Relaxed structures: LaSAt

In LaSAt, one S atom in 8 was replaced by Cl or As. All runs used one cell of 24 atoms, in which the atoms and the lattice relaxed.

Cl substituting for S in LaSAt (R-3m), 1 in 8, spin-polarized, relaxed in r2SCAN+D3(BJ):
{"group": "R3m", "cell": {"a": 9.497, "c": 33.814}, "sites": [["At", "3a", 0, 0, 0.3811], ["At", "3a", 0, 0, 0.6156], ["At", "9b", 0.0093, 0.5046, 0.3846], ["At", "9b", 0.1695, 0.339, 0.9506], ["Cl", "3a", 0, 0, 0.8014], ["La", "3a", 0, 0, 0.1122], ["La", "3a", 0, 0, 0.8924], ["La", "9b", 0.019, 0.5095, 0.1134], ["La", "9b", 0.1687, 0.3373, 0.2189], ["S", "3a", 0, 0, 0.1983], ["S", "9b", 0.0064, 0.5032, 0.801], ["S", "9b", 0.172, 0.3441, 0.5313]]}

Cl substituting for S in LaSAt (R-3m), 1 in 8, spin-polarized, relaxed in rVV10:
{"group": "R3m", "cell": {"a": 9.565, "c": 33.523}, "sites": [["At", "3a", 0, 0, 0.3794], ["At", "3a", 0, 0, 0.618], ["At", "9b", 0.0092, 0.5046, 0.3821], ["At", "9b", 0.1698, 0.3396, 0.9531], ["Cl", "3a", 0, 0, 0.8006], ["La", "3a", 0, 0, 0.1114], ["La", "3a", 0, 0, 0.8938], ["La", "9b", 0.0168, 0.5084, 0.1123], ["La", "9b", 0.1687, 0.3375, 0.2198], ["S", "3a", 0, 0, 0.199], ["S", "9b", 0.0055, 0.5027, 0.8002], ["S", "9b", 0.1723, 0.3446, 0.5318]]}

As substituting for S in LaSAt (R-3m), 1 in 8, spin-polarized, relaxed in r2SCAN+D3(BJ):
{"group": "R3m", "cell": {"a": 9.521, "c": 33.812}, "sites": [["As", "3a", 0, 0, 0.7989], ["At", "3a", 0, 0, 0.3814], ["At", "3a", 0, 0, 0.6163], ["At", "9b", 0.0016, 0.5008, 0.3835], ["At", "9b", 0.1668, 0.3336, 0.9503], ["La", "3a", 0, 0, 0.1132], ["La", "3a", 0, 0, 0.8887], ["La", "9b", 0.0001, 0.5, 0.887], ["La", "9b", 0.0105, 0.5052, 0.1128], ["S", "3a", 0, 0, 0.1987], ["S", "9b", 0.0022, 0.5011, 0.8022], ["S", "9b", 0.1676, 0.3352, 0.5318]]}

As substituting for S in LaSAt (R-3m), 1 in 8, spin-polarized, relaxed in rVV10:
{"group": "R3m", "cell": {"a": 9.592, "c": 33.516}, "sites": [["As", "3a", 0, 0, 0.7981], ["At", "3a", 0, 0, 0.3789], ["At", "3a", 0, 0, 0.6187], ["At", "9b", 0, 0.5, 0.6192], ["At", "9b", 0.0012, 0.5006, 0.3811], ["La", "3a", 0, 0, 0.1122], ["La", "3a", 0, 0, 0.8894], ["La", "9b", 0.0002, 0.5001, 0.888], ["La", "9b", 0.0108, 0.5054, 0.1118], ["S", "3a", 0, 0, 0.1997], ["S", "9b", 0.0023, 0.5011, 0.8015], ["S", "9b", 0.1672, 0.3345, 0.5327]]}
